Relaxed structures: I4/mcm Mo5Si3(110) on P3121 GaAsO4(01-12)

2 cells of Mo5Si3(110) on 1 of GaAsO4(01-12), with [001] along [2-1-10]; the film is strained by +4.7% and +0.7% in the plane and −1.8% along its normal. The learned potential PET-MAD placed the film on the substrate, for up to three pairs of terminations. DFT then relaxed up to 6 Å on each side of the interface, with the rest of the substrate held and the rest of the film rigid, and the same atoms of each slab alone.

The interface (18 As, 18 Ga, 40 Mo, 72 O and 24 Si atoms), relaxed in r2SCAN+rVV10:
172
Lattice="4.9258 0 0 0 14.2574 0 0 0 48" pbc="T T F"
O 3.5 9.54 7.388
O 4.348 3.028 7.592
O 4.255 0.207 8.133
O 1.82 7.431 8.089
O 1.969 4.442 8.569
As 2.764 8.754 8.58
As 3.611 4.113 8.704
O 4.353 5.613 8.727
O 2.089 12.904 8.705
Ga 4.755 1.777 8.939
O 4.473 11.758 9.022
Ga 1.178 6.071 9.055
As 3.688 13.233 9.112
Ga 1.285 11.439 9.414
O 1.647 9.729 9.523
O 3.76 8.214 9.888
O 3.791 2.99 10.009
O 1.172 1.303 10.116
O 3.817 13.797 10.706
O 1.324 6.549 10.835
O 1.691 11.88 11.427
O 4.203 4.917 11.579
Ga 3.58 8.741 11.6
As 1.05 1.697 11.777
O 4.439 10.4 11.94
O 1.795 3.166 12.075
As 0.291 6.144 12.097
Ga 2.761 13.332 12.105
O 1.924 9.167 12.284
O 4.407 1.822 12.362
Ga 3.562 3.468 12.471
As 1.092 10.605 12.461
O 1.708 0.421 12.679
O 4.231 7.393 12.665
O 1.287 5.69 13.368
O 3.792 12.87 13.523
O 1.329 11.101 14.064
O 3.75 4.023 14.219
O 1.768 2.32 14.922
O 4.171 9.292 14.908
Ga 1.099 6.245 15.116
As 3.555 13.366 15.127
O 4.292 0.614 15.378
O 1.931 7.856 15.45
As 2.742 3.58 15.502
Ga 0.264 10.709 15.502
O 4.292 6.546 15.626
O 1.931 13.562 15.555
Ga 1.099 0.915 15.889
As 3.555 8.052 15.878
O 1.768 4.84 16.083
O 4.171 12.126 16.096
O 3.75 3.137 16.786
O 1.329 10.317 16.941
O 3.792 8.548 17.482
O 1.287 1.47 17.637
O 1.708 6.739 18.326
O 4.231 14.025 18.34
Ga 3.562 3.692 18.534
As 1.092 10.813 18.544
O 1.829 12.319 18.796
As 0.279 1.027 18.92
O 4.394 5.303 18.868
Ga 2.727 8.156 18.92
O 1.829 3.994 19.044
O 4.394 11.009 18.973
As 1.092 5.499 19.296
Ga 3.562 12.62 19.307
O 4.231 2.288 19.501
O 1.708 9.573 19.514
O 1.287 0.585 20.204
O 3.792 7.764 20.358
O 1.329 5.995 20.9
O 3.75 13.175 21.054
O 4.171 4.187 21.744
O 1.768 11.472 21.758
Ga 1.12 1.161 21.949
As 3.531 8.178 21.965
O 4.234 9.695 22.218
O 1.962 2.745 22.339
O 1.902 8.374 22.348
As 2.726 12.728 22.329
O 4.313 1.448 22.442
Ga 0.308 5.562 22.385
Ga 1.075 9.991 22.527
As 3.591 2.951 22.741
O 4.16 6.96 22.919
O 1.773 13.992 22.908
O 3.678 12.248 23.634
O 1.351 5.291 23.873
O 1.184 10.674 24.205
O 3.912 3.472 24.3
O 2.1 1.646 25.298
O 4.784 0.077 25.391
O 4.491 8.691 25.421
Ga 3.792 12.789 25.359
As 1.42 5.752 25.49
As 0.57 10.002 25.6
O 2.349 7.118 25.669
Ga 3.488 2.855 26.016
As 1.297 0.482 26.155
O 2.139 4.388 26.313
O 4.848 5.934 26.296
O 4.606 11.376 26.261
O 2.245 13.283 26.345
O 1.951 9.713 26.496
Ga 3.717 7.678 26.893
O 0.881 0.985 27.764
Si 2.233 4.341 28.179
Mo 4.589 2.831 28.379
Mo 4.698 5.431 28.442
Mo 2.179 10.171 28.443
Si 4.648 11.392 28.359
Mo 2.219 12.503 28.506
Mo 4.6 8.927 29.335
Mo 2.202 1.925 29.355
Mo 2.224 6.679 29.37
Mo 4.694 13.833 29.358
Si 4.696 6.667 30.62
Si 2.17 8.982 30.628
Si 2.247 13.789 30.603
Si 4.642 1.873 30.677
Mo 0.983 4.259 30.658
Mo 3.429 4.267 30.692
Mo 0.981 11.367 30.782
Mo 3.463 11.388 30.792
Mo 2.212 6.722 31.935
Mo 4.681 13.867 31.925
Mo 2.224 1.72 31.954
Mo 4.654 8.887 31.969
Si 2.209 4.214 32.937
Mo 4.699 2.775 33.019
Mo 4.687 5.674 32.98
Mo 2.207 9.873 33.015
Si 4.684 11.367 32.991
Mo 2.222 12.842 33.004
Si 0.987 0.662 34.005
Si 3.45 0.662 34.004
Si 0.987 7.791 34.004
Si 3.45 7.791 34.005
Mo 2.217 2.794 34.991
Mo 2.219 5.66 34.987
Mo 4.68 9.923 34.991
Mo 4.682 12.789 34.987
Si 4.681 4.226 35.088
Si 2.218 11.355 35.088
Mo 4.682 1.721 36.023
Mo 4.683 6.73 36.023
Mo 2.219 8.85 36.023
Mo 2.22 13.859 36.023
Si 2.215 1.836 37.346
Mo 0.984 4.228 37.325
Mo 3.45 4.226 37.326
Si 2.222 6.619 37.344
Si 4.678 8.964 37.346
Mo 0.987 11.354 37.326
Mo 3.447 11.357 37.325
Si 4.685 13.748 37.344
Mo 4.679 1.785 38.697
Mo 4.685 6.672 38.694
Mo 2.216 8.913 38.697
Mo 2.222 13.801 38.694
Mo 2.221 2.846 39.661
Si 4.686 4.228 39.665
Mo 2.219 5.62 39.661
Mo 4.684 9.975 39.661
Si 2.223 11.356 39.665
Mo 4.682 12.748 39.661
Si 0.984 0.664 40.632
Si 3.447 0.667 40.641
Si 0.984 7.796 40.641
Si 3.447 7.793 40.632

The strained slab of I4/mcm Mo5Si3(110) alone (40 Mo and 24 Si atoms), relaxed in r2SCAN+rVV10:
64
Lattice="4.9258 0 0 0 14.2574 0 0 0 25.6" pbc="T T F"
Si 2.247 4.252 6.582
Si 4.71 11.381 6.582
Mo 4.709 3.049 6.802
Mo 4.71 5.454 6.802
Mo 2.246 10.178 6.802
Mo 2.247 12.583 6.802
Mo 2.246 1.829 7.756
Mo 2.247 6.675 7.756
Mo 4.709 8.958 7.756
Mo 4.71 13.804 7.756
Si 4.709 1.851 8.943
Si 4.71 6.653 8.943
Si 2.246 8.98 8.944
Si 2.247 13.782 8.943
Mo 1.022 4.252 9.026
Mo 3.471 4.252 9.027
Mo 1.008 11.381 9.027
Mo 3.485 11.381 9.026
Mo 2.246 1.74 10.27
Mo 2.247 6.764 10.269
Mo 4.709 8.869 10.27
Mo 4.71 13.893 10.269
Mo 4.709 2.787 11.317
Si 2.246 4.252 11.278
Mo 4.71 5.718 11.317
Mo 2.246 9.916 11.317
Si 4.709 11.381 11.278
Mo 2.247 12.846 11.317
Si 1.015 0.688 12.332
Si 3.478 0.688 12.331
Si 1.016 7.816 12.331
Si 3.478 7.816 12.332
Mo 2.245 2.82 13.318
Mo 2.247 5.685 13.315
Mo 4.708 9.948 13.318
Mo 4.71 12.814 13.315
Si 4.709 4.252 13.415
Si 2.246 11.381 13.415
Mo 4.71 1.747 14.35
Mo 2.247 8.875 14.35
Mo 4.711 6.756 14.35
Mo 2.248 13.884 14.35
Si 2.243 1.861 15.674
Mo 1.012 4.254 15.652
Mo 3.478 4.251 15.654
Si 2.251 6.645 15.672
Si 4.706 8.99 15.674
Mo 1.016 11.38 15.654
Mo 3.475 11.383 15.652
Si 4.713 13.773 15.672
Mo 4.707 1.81 17.024
Mo 4.713 6.698 17.021
Mo 2.244 8.939 17.024
Mo 2.25 13.826 17.021
Mo 2.249 2.872 17.988
Si 4.714 4.253 17.992
Mo 2.247 5.645 17.988
Mo 4.712 10 17.988
Si 2.251 11.382 17.992
Mo 4.71 12.774 17.988
Si 1.012 0.69 18.96
Si 3.475 0.693 18.968
Si 1.012 7.821 18.968
Si 3.475 7.819 18.96

The interface (18 As, 18 Ga, 40 Mo, 72 O and 24 Si atoms), relaxed in r2SCAN+rVV10:
172
Lattice="4.9258 0 0 0 14.2574 0 0 0 48" pbc="T T F"
O 3.5 9.54 7.228
O 4.348 3.028 7.432
O 1.82 7.431 7.929
O 4.255 0.207 7.973
O 1.969 4.442 8.409
As 2.764 8.754 8.42
As 3.611 4.113 8.544
O 2.089 12.904 8.545
O 4.353 5.613 8.567
Ga 4.755 1.777 8.779
Ga 1.178 6.071 8.895
O 4.473 11.758 8.862
As 3.688 13.233 8.952
Ga 1.285 11.439 9.254
O 1.647 9.729 9.363
O 3.76 8.214 9.728
O 3.791 2.99 9.849
O 1.172 1.303 9.956
O 3.817 13.797 10.546
O 1.324 6.549 10.675
O 1.691 11.88 11.267
O 4.203 4.917 11.419
Ga 3.58 8.741 11.44
As 1.05 1.697 11.617
O 4.439 10.4 11.78
O 1.795 3.166 11.915
As 0.291 6.144 11.937
Ga 2.761 13.332 11.945
O 1.924 9.167 12.124
O 4.407 1.822 12.202
Ga 3.562 3.468 12.311
As 1.092 10.605 12.301
O 1.708 0.421 12.519
O 4.231 7.393 12.505
O 1.287 5.69 13.208
O 3.792 12.87 13.363
O 1.329 11.101 13.904
O 3.75 4.023 14.059
O 4.171 9.292 14.748
O 1.768 2.32 14.762
Ga 1.099 6.245 14.956
As 3.555 13.366 14.966
O 4.292 0.614 15.218
As 2.742 3.58 15.342
O 1.931 7.856 15.29
Ga 0.264 10.709 15.342
O 1.931 13.562 15.395
O 4.292 6.546 15.466
Ga 1.099 0.915 15.729
As 3.555 8.052 15.718
O 1.768 4.84 15.923
O 4.171 12.126 15.936
O 3.75 3.137 16.626
O 1.329 10.317 16.781
O 3.792 8.548 17.322
O 1.287 1.47 17.477
O 1.708 6.739 18.166
O 4.231 14.025 18.18
Ga 3.562 3.692 18.374
As 1.092 10.813 18.384
O 1.829 12.319 18.636
O 4.394 5.303 18.708
As 0.279 1.027 18.76
Ga 2.727 8.156 18.76
O 4.394 11.009 18.813
O 1.829 3.994 18.884
As 1.092 5.499 19.136
Ga 3.562 12.62 19.147
O 4.231 2.288 19.341
O 1.708 9.573 19.354
O 1.287 0.585 20.044
O 3.792 7.764 20.198
O 1.329 5.995 20.74
O 3.75 13.175 20.894
O 4.171 4.187 21.584
O 1.768 11.472 21.598
Ga 1.14 1.188 21.786
As 3.531 8.246 21.79
O 4.252 9.754 22.038
O 1.997 2.764 22.139
Ga 0.239 5.613 22.162
O 1.903 8.435 22.165
As 2.739 12.726 22.153
O 4.36 1.487 22.371
Ga 1.074 10.036 22.454
As 3.595 2.978 22.642
O 1.796 13.998 22.729
O 4.162 7.032 22.754
O 3.795 12.247 23.382
O 1.091 5.194 23.721
O 3.783 3.475 24.242
O 1.298 10.611 24.188
O 1.889 1.686 24.937
O 4.176 8.939 25.027
O 2.232 7.171 25.13
Ga 3.674 12.874 25.075
As 1.199 5.868 25.249
O 4.522 0.219 25.373
As 0.389 10.073 25.48
O 1.914 13.108 25.479
As 1.24 0.379 25.718
Ga 3.218 2.789 25.933
O 1.86 4.529 26.14
O 4.377 11.478 26.106
O 4.815 6.288 26.265
Ga 3.519 7.747 26.353
O 1.356 9.614 26.74
O 1.539 0.652 27.419
Si 1.734 4.38 27.888
Si 4.134 11.574 27.935
Mo 3.052 2.319 28.628
Si 0.277 0.808 28.709
Si 2.896 7.92 28.663
Mo 0.581 9.477 28.72
Mo 0.484 6.485 28.759
Mo 3.022 13.662 28.819
Mo 0.321 3.28 29.621
Mo 3.048 5.49 29.697
Mo 2.82 10.394 29.705
Mo 0.571 12.602 29.761
Mo 1.632 0.879 30.955
Si 2.899 3.176 30.991
Si 0.473 5.551 31.035
Mo 1.686 7.928 31.023
Mo 4.139 7.959 30.961
Si 0.436 10.314 31.044
Si 2.916 12.691 31.049
Mo 4.116 0.793 31.071
Mo 0.431 3.324 32.312
Mo 2.924 5.434 32.298
Mo 2.902 10.458 32.332
Mo 0.457 12.593 32.327
Si 0.489 0.841 33.273
Si 2.936 7.956 33.259
Mo 2.906 2.279 33.362
Mo 0.439 6.535 33.361
Mo 0.443 9.408 33.362
Mo 2.902 13.664 33.361
Si 1.673 4.408 34.347
Si 4.136 4.408 34.348
Si 1.673 11.536 34.348
Si 4.136 11.537 34.347
Mo 0.44 2.276 35.334
Mo 2.905 6.539 35.331
Mo 2.903 9.404 35.334
Mo 0.442 13.667 35.331
Si 2.904 0.844 35.431
Si 0.441 7.972 35.431
Mo 2.906 3.349 36.377
Mo 0.441 5.467 36.379
Mo 0.443 10.477 36.377
Mo 2.904 12.595 36.379
Mo 1.678 0.831 37.666
Mo 4.128 0.86 37.665
Si 0.413 3.241 37.681
Si 2.93 5.576 37.677
Mo 1.665 7.988 37.665
Mo 4.14 7.96 37.666
Si 2.876 10.369 37.681
Si 0.468 12.704 37.677
Mo 2.781 3.294 39.04
Mo 0.567 5.521 39.033
Mo 0.318 10.423 39.04
Mo 3.03 12.649 39.033
Mo 0.415 2.215 39.933
Mo 2.948 6.579 39.934
Mo 2.878 9.344 39.933
Mo 0.485 13.708 39.934
Si 2.912 0.844 39.992
Si 0.449 7.973 39.992
Si 4.144 4.402 40.801
Si 1.681 11.531 40.801

The strained slab of I4/mcm Mo5Si3(110) alone (40 Mo and 24 Si atoms), relaxed in r2SCAN+rVV10:
64
Lattice="4.9258 0 0 0 14.2574 0 0 0 25.92" pbc="T T F"
Si 1.674 4.396 6.509
Si 4.137 11.525 6.51
Si 0.446 0.83 7.256
Si 2.908 7.959 7.256
Mo 2.853 2.239 7.403
Mo 0.497 6.555 7.403
Mo 0.391 9.367 7.403
Mo 2.959 13.684 7.403
Mo 0.303 3.312 8.294
Mo 3.05 5.478 8.293
Mo 2.765 10.44 8.294
Mo 0.587 12.607 8.293
Mo 4.152 0.791 9.625
Mo 1.662 0.87 9.627
Si 2.889 3.209 9.637
Si 0.461 5.58 9.636
Mo 1.689 7.92 9.625
Mo 4.125 7.998 9.627
Si 0.426 10.338 9.637
Si 2.924 12.709 9.636
Mo 0.428 3.325 10.912
Mo 2.923 5.465 10.909
Mo 2.891 10.453 10.912
Mo 0.46 12.593 10.91
Si 0.443 0.831 11.885
Si 2.906 7.959 11.885
Mo 2.909 2.267 11.97
Mo 0.442 6.523 11.968
Mo 0.446 9.396 11.97
Mo 2.905 13.652 11.968
Si 1.676 4.396 12.954
Si 4.138 4.396 12.956
Si 1.676 11.524 12.956
Si 4.139 11.525 12.954
Mo 0.443 2.264 13.941
Mo 2.908 6.527 13.938
Mo 2.906 9.392 13.941
Mo 0.445 13.655 13.938
Si 2.907 0.832 14.038
Si 0.444 7.96 14.038
Mo 2.909 3.337 14.985
Mo 0.444 5.455 14.986
Mo 0.446 10.466 14.985
Mo 2.907 12.584 14.986
Mo 1.681 0.819 16.273
Mo 4.131 0.848 16.273
Si 0.416 3.229 16.288
Si 2.933 5.564 16.284
Mo 4.143 7.948 16.273
Mo 1.668 7.976 16.273
Si 2.878 10.357 16.288
Si 0.471 12.693 16.284
Mo 2.784 3.282 17.647
Mo 0.57 5.509 17.64
Mo 0.321 10.411 17.647
Mo 3.033 12.637 17.64
Mo 0.418 2.203 18.54
Mo 2.951 6.567 18.541
Mo 2.881 9.332 18.54
Mo 0.488 13.696 18.541
Si 2.915 0.832 18.599
Si 0.452 7.961 18.599
Si 4.147 4.39 19.408
Si 1.684 11.519 19.408

The interface (18 As, 18 Ga, 40 Mo, 72 O and 24 Si atoms), relaxed in r2SCAN+rVV10:
172
Lattice="4.9258 0 0 0 14.2574 0 0 0 48" pbc="T T F"
O 3.5 9.54 7.368
O 4.348 3.028 7.572
O 4.255 0.207 8.112
O 1.82 7.431 8.069
O 1.969 4.442 8.548
As 2.764 8.754 8.56
As 3.611 4.113 8.684
O 4.353 5.613 8.707
O 2.089 12.904 8.685
Ga 4.755 1.777 8.919
Ga 1.178 6.071 9.034
O 4.473 11.758 9.002
As 3.688 13.233 9.092
Ga 1.285 11.439 9.393
O 1.647 9.729 9.503
O 3.76 8.214 9.868
O 3.791 2.99 9.989
O 1.172 1.303 10.096
O 3.817 13.797 10.686
O 1.324 6.549 10.815
O 1.691 11.88 11.407
O 4.203 4.917 11.559
Ga 3.58 8.741 11.58
As 1.05 1.697 11.756
O 4.439 10.4 11.92
O 1.795 3.166 12.054
As 0.291 6.144 12.077
Ga 2.761 13.332 12.084
O 4.407 1.822 12.342
O 1.924 9.167 12.264
As 1.092 10.605 12.44
Ga 3.562 3.468 12.451
O 4.231 7.393 12.645
O 1.708 0.421 12.658
O 1.287 5.69 13.348
O 3.792 12.87 13.502
O 1.329 11.101 14.044
O 3.75 4.023 14.198
O 1.768 2.32 14.902
O 4.171 9.292 14.888
Ga 1.099 6.245 15.095
As 3.555 13.366 15.106
O 4.292 0.614 15.358
O 1.931 7.856 15.43
As 2.742 3.58 15.482
Ga 0.264 10.709 15.482
O 1.931 13.562 15.534
O 4.292 6.546 15.606
Ga 1.099 0.915 15.868
As 3.555 8.052 15.858
O 1.768 4.84 16.062
O 4.171 12.126 16.076
O 3.75 3.137 16.766
O 1.329 10.317 16.92
O 3.792 8.548 17.462
O 1.287 1.47 17.616
O 1.708 6.739 18.306
O 4.231 14.025 18.319
Ga 3.562 3.692 18.513
As 1.092 10.813 18.524
O 4.394 5.303 18.847
O 1.829 12.319 18.776
As 0.279 1.027 18.9
Ga 2.727 8.156 18.9
O 1.829 3.994 19.024
O 4.394 11.009 18.952
As 1.092 5.499 19.276
Ga 3.562 12.62 19.286
O 4.231 2.288 19.48
O 1.708 9.573 19.494
O 1.287 0.585 20.183
O 3.792 7.764 20.338
O 1.329 5.995 20.879
O 3.75 13.175 21.034
O 4.171 4.187 21.724
O 1.768 11.472 21.737
Ga 1.091 1.176 21.913
As 3.528 8.198 21.939
O 4.234 9.71 22.206
O 1.94 2.768 22.271
O 1.899 8.398 22.314
As 2.729 12.743 22.291
Ga 0.307 5.579 22.362
O 4.31 1.48 22.497
Ga 1.069 10.011 22.567
As 3.548 2.974 22.736
O 1.777 14.017 22.844
O 4.155 6.972 22.889
O 3.83 12.323 23.494
O 1.33 5.307 23.883
O 3.723 3.461 24.343
O 1.162 10.449 24.332
Ga 3.645 12.827 25.229
O 1.787 1.618 25.311
O 4.186 8.654 25.392
O 1.834 13.027 25.411
As 1.008 5.719 25.494
As 0.165 10.034 25.604
O 4.306 5.926 25.8
O 4.487 0.091 25.889
As 1.249 0.212 26.047
Ga 2.95 2.979 25.963
O 1.895 7.005 26.089
O 4.076 11.306 26.122
O 1.348 4.212 26.381
Ga 3.671 7.423 26.808
O 1.282 10 26.884
O 1.898 0.164 27.622
Si 0.927 3.843 28.173
Si 3.457 3.518 28.262
Si 0.949 10.657 28.425
Si 3.377 10.753 28.523
Mo 2.051 1.467 29.293
Mo 4.544 5.834 29.266
Si 2 7.176 29.338
Mo 4.459 8.431 29.305
Mo 2.116 12.972 29.285
Si 4.47 0.083 29.43
Mo 4.598 2.479 30.237
Mo 2.116 4.729 30.21
Mo 4.612 11.951 30.284
Mo 2.03 9.589 30.356
Si 2.133 2.466 31.634
Si 4.565 4.796 31.606
Mo 3.306 7.193 31.636
Si 4.547 9.563 31.637
Si 2.119 11.938 31.647
Mo 0.871 0.09 31.668
Mo 3.306 0.064 31.676
Mo 0.85 7.149 31.66
Mo 4.567 2.582 32.928
Mo 2.105 4.669 32.92
Mo 4.577 11.804 32.947
Mo 2.089 9.697 32.975
Si 4.564 0.06 33.893
Si 2.101 7.189 33.893
Mo 2.098 1.497 33.993
Mo 4.565 5.753 33.995
Mo 4.561 8.626 33.993
Mo 2.102 12.882 33.995
Si 0.869 3.624 34.981
Si 3.332 3.624 34.979
Si 0.869 10.753 34.979
Si 3.332 10.753 34.981
Si 2.098 0.061 36.023
Mo 4.565 1.508 35.968
Mo 2.1 5.744 35.969
Si 4.561 7.19 36.023
Mo 2.102 8.637 35.968
Mo 4.564 12.872 35.969
Mo 2.102 2.548 37.016
Mo 4.564 4.702 37.016
Mo 4.565 9.676 37.016
Mo 2.101 11.83 37.016
Mo 0.873 0.06 38.282
Mo 3.326 0.063 38.281
Si 4.564 2.482 38.332
Si 2.096 4.771 38.334
Mo 0.863 7.192 38.281
Mo 3.336 7.189 38.282
Si 2.101 9.611 38.332
Si 4.559 11.899 38.334
Mo 2.103 2.436 39.573
Mo 4.564 4.82 39.576
Mo 4.566 9.565 39.573
Mo 2.101 11.949 39.576
Mo 4.567 1.271 40.467
Mo 2.1 5.992 40.468
Mo 2.104 8.4 40.467
Mo 4.563 13.12 40.468
Si 2.103 0.062 40.677
Si 4.566 7.191 40.677

The strained slab of I4/mcm Mo5Si3(110) alone (40 Mo and 24 Si atoms), relaxed in r2SCAN+rVV10:
64
Lattice="4.9258 0 0 0 14.2574 0 0 0 25.6" pbc="T T F"
Si 0.923 3.671 6.668
Si 3.386 3.671 6.668
Si 0.923 10.8 6.668
Si 3.386 10.8 6.668
Si 4.617 0.106 7.55
Mo 2.154 1.489 7.648
Mo 4.617 5.853 7.648
Si 2.155 7.235 7.55
Mo 4.617 8.618 7.648
Mo 2.155 12.981 7.648
Mo 4.617 2.539 8.613
Mo 2.154 4.803 8.613
Mo 2.154 9.667 8.613
Mo 4.617 11.931 8.613
Mo 0.911 0.106 9.93
Mo 3.398 0.105 9.93
Si 2.155 2.479 9.93
Si 4.617 4.861 9.93
Mo 0.935 7.234 9.93
Mo 3.374 7.235 9.93
Si 4.617 9.608 9.93
Si 2.154 11.99 9.93
Mo 4.617 2.631 11.233
Mo 2.155 4.709 11.235
Mo 2.154 9.76 11.233
Mo 4.618 11.838 11.235
Si 4.618 0.105 12.184
Si 2.155 7.234 12.184
Mo 2.152 1.542 12.284
Mo 4.619 5.798 12.285
Mo 4.615 8.671 12.284
Mo 2.156 12.927 12.285
Si 0.922 3.67 13.271
Si 3.386 3.669 13.27
Si 0.923 10.798 13.27
Si 3.385 10.798 13.271
Si 2.151 0.106 14.313
Mo 4.619 1.554 14.258
Mo 2.154 5.789 14.26
Si 4.614 7.235 14.313
Mo 2.156 8.682 14.258
Mo 4.617 12.917 14.26
Mo 2.156 2.593 15.306
Mo 4.617 4.747 15.307
Mo 4.619 9.721 15.306
Mo 2.155 11.875 15.307
Mo 0.927 0.106 16.572
Mo 3.379 0.108 16.571
Si 4.617 2.527 16.622
Si 2.15 4.816 16.624
Mo 0.917 7.237 16.571
Mo 3.39 7.234 16.572
Si 2.154 9.656 16.622
Si 4.613 11.945 16.624
Mo 2.157 2.481 17.863
Mo 4.617 4.865 17.867
Mo 4.62 9.61 17.863
Mo 2.154 11.994 17.867
Mo 4.62 1.316 18.758
Mo 2.154 6.037 18.758
Mo 2.158 8.445 18.758
Mo 4.617 13.166 18.758
Si 2.156 0.107 18.968
Si 4.619 7.236 18.968
